RbCd2AsS (I-4m2)

RbCd2AsS was built from RbCd2AsSe (I-4m2; itself a randomly generated crystal) by replacing Se by S.

How was it computed?
Structure relaxed by PBE in the program VASP. Also run on that structure: mBJ (VASP). Relaxed separately: the machine-learned potential PET-OMAD-S.

Computing times, on virtual CPUs of a shared server
Method | k-points | One run
PBE (VASP) | 5×5×5 | 43 s on 1 CPU
mBJ (VASP) | 5×5×5 | 77 s on 1 CPU
PET-OMAD-S | n/a | under 1 s on 1 CPU
One run is the wall time to compute the 5-atom cell from scratch, at fixed geometry with those k-points, plus any analysis of its bands, orbitals and charges, which differs between methods.

The formation energy's elemental references include the S8 molecule.

Where are the atoms?
The crystal is tetragonal (I-4m2). Its primitive cell in JSON:
{"lattice_angstrom": [[0.0, -4.6997, 0.0], [-4.6997, 0.0, 0.0], [2.3498, -2.3498, -7.5166]], "species": ["As", "S", "Rb", "Cd", "Cd"], "fractional": [[0.5, 0.5, 0.0], [0.25, 0.25, 0.5], [0.75, 0.75, 0.5], [0.4168, 0.0832, 0.1663], [0.0832, 0.4168, 0.8337]]}

Rb has 4 S at 3.32 Å; Cd has 2 As at 2.66 and 1 S at 2.51 Å.

What does the calculation predict?
Property | Method and value
Band gap (eV) | PBE gives 0.00, mBJ gives 0.84
Formation energy (eV/atom) | PBE gives −0.476, PET-OMAD-S gives −0.444
Volume per atom (Å³) | PBE gives 33.20, PET-OMAD-S gives 31.32
Harmonic-mean electron mass (m_e) | mBJ gives 0.143
Harmonic-mean hole mass (m_e) | mBJ gives 0.26
Highest TO phonon at Γ (cm⁻¹) | PBE gives 284, PET-OMAD-S gives 315

It has no band gap in PBE.

What is known of its stability?
At 0 K, PET-OMAD-S finds it unstable against strain.